Relaxed structures: Pm-3m LuPd(110) on I4/mmm Ba2HfS4(001)

3 cells of LuPd(110) on 2 of Ba2HfS4(001), with [1-10] along [010]; the film is strained by +2.5% and −3.4% in the plane and +0.7% along its normal. The learned potential PET-MAD placed the film on the substrate, for up to three pairs of terminations. DFT then relaxed up to 6 Å on each side of the interface, with the rest of the substrate held and the rest of the film rigid, and the same atoms of each slab alone.

The interface (12 Ba, 6 Hf, 15 Lu, 15 Pd and 24 S atoms), relaxed in r2SCAN+rVV10:
72
Lattice="4.9221 0 0 0 9.8442 0 0 0 48" pbc="T T F"
S 4.919 4.919 7.436
S 4.919 9.841 7.436
Ba 2.464 2.459 7.855
Ba 2.464 7.381 7.855
S 0.004 2.459 9.996
Hf 0.001 4.92 9.955
S 2.462 4.919 9.995
S 0.004 7.381 9.996
Hf 0.001 9.842 9.955
S 2.462 9.841 9.995
Ba 2.461 2.461 12.23
Ba 2.461 7.383 12.23
S 0 0 12.548
S 0 4.922 12.548
S 2.461 2.461 15.304
S 2.461 7.383 15.304
Ba 0 0 15.622
Ba 0 4.922 15.622
S 2.461 0 17.86
S 0 2.461 17.86
Hf 2.461 2.461 17.86
S 2.461 4.922 17.86
S 0 7.383 17.86
Hf 2.461 7.383 17.86
Ba 0 0 20.098
Ba 0 4.922 20.098
S 2.461 2.461 20.417
S 2.461 7.383 20.417
S 0 0 23.172
S 0 4.922 23.172
Ba 2.461 2.461 23.491
Ba 2.461 7.383 23.491
Hf 0.001 0 25.649
Hf 0.001 4.923 25.648
S 2.462 0.001 25.685
S 0.001 2.475 25.777
S 2.462 4.922 25.812
S 0.001 7.37 25.77
Ba 2.463 2.397 27.844
Ba 2.463 7.447 27.842
S 0.002 9.839 28.237
S 0.003 4.936 28.556
Lu 0.005 0.022 30.79
Lu 0.005 3.357 30.851
Lu 0.005 6.531 30.852
Pd 2.466 1.766 31.127
Pd 2.466 8.119 31.127
Pd 2.466 4.947 31.174
Pd 0.005 1.656 33.25
Pd 0.005 4.944 33.239
Pd 0.005 8.233 33.249
Lu 2.467 0.022 33.287
Lu 2.468 3.301 33.349
Lu 2.467 6.588 33.35
Lu 0.009 0.022 35.718
Pd 2.47 1.663 35.718
Lu 0.009 3.304 35.718
Pd 2.47 4.944 35.718
Lu 0.009 6.585 35.718
Pd 2.47 8.226 35.718
Lu 2.458 0.022 38.089
Lu 2.458 3.303 38.089
Lu 2.458 6.584 38.089
Pd 4.92 1.665 38.21
Pd 4.92 4.946 38.21
Pd 4.92 8.228 38.21
Pd 2.442 1.668 40.34
Pd 2.442 4.949 40.34
Pd 2.442 8.231 40.34
Lu 4.911 0.028 40.556
Lu 4.911 3.309 40.556
Lu 4.911 6.591 40.556

The strained slab of Pm-3m LuPd(110) alone (15 Lu and 15 Pd atoms), relaxed in r2SCAN+rVV10:
30
Lattice="4.9221 0 0 0 9.8442 0 0 0 23.04" pbc="T T F"
Lu 0.014 0.024 6.715
Lu 0.014 3.306 6.715
Lu 0.014 6.587 6.715
Pd 2.472 1.665 6.911
Pd 2.472 4.946 6.911
Pd 2.472 8.227 6.911
Pd 0.015 1.664 9.045
Pd 0.015 4.946 9.045
Pd 0.015 8.227 9.045
Lu 2.477 0.023 9.122
Lu 2.477 3.304 9.122
Lu 2.477 6.585 9.122
Lu 0.022 0.023 11.519
Pd 2.483 1.663 11.519
Lu 0.022 3.304 11.519
Pd 2.483 4.945 11.519
Lu 0.022 6.585 11.519
Pd 2.483 8.226 11.519
Lu 2.472 0.022 13.889
Lu 2.472 3.304 13.889
Lu 2.472 6.585 13.889
Pd 0.011 1.665 14.01
Pd 0.011 4.947 14.01
Pd 0.011 8.228 14.01
Pd 2.456 1.668 16.14
Pd 2.456 4.95 16.14
Pd 2.456 8.231 16.14
Lu 0.002 0.028 16.356
Lu 0.002 3.31 16.356
Lu 0.002 6.591 16.356
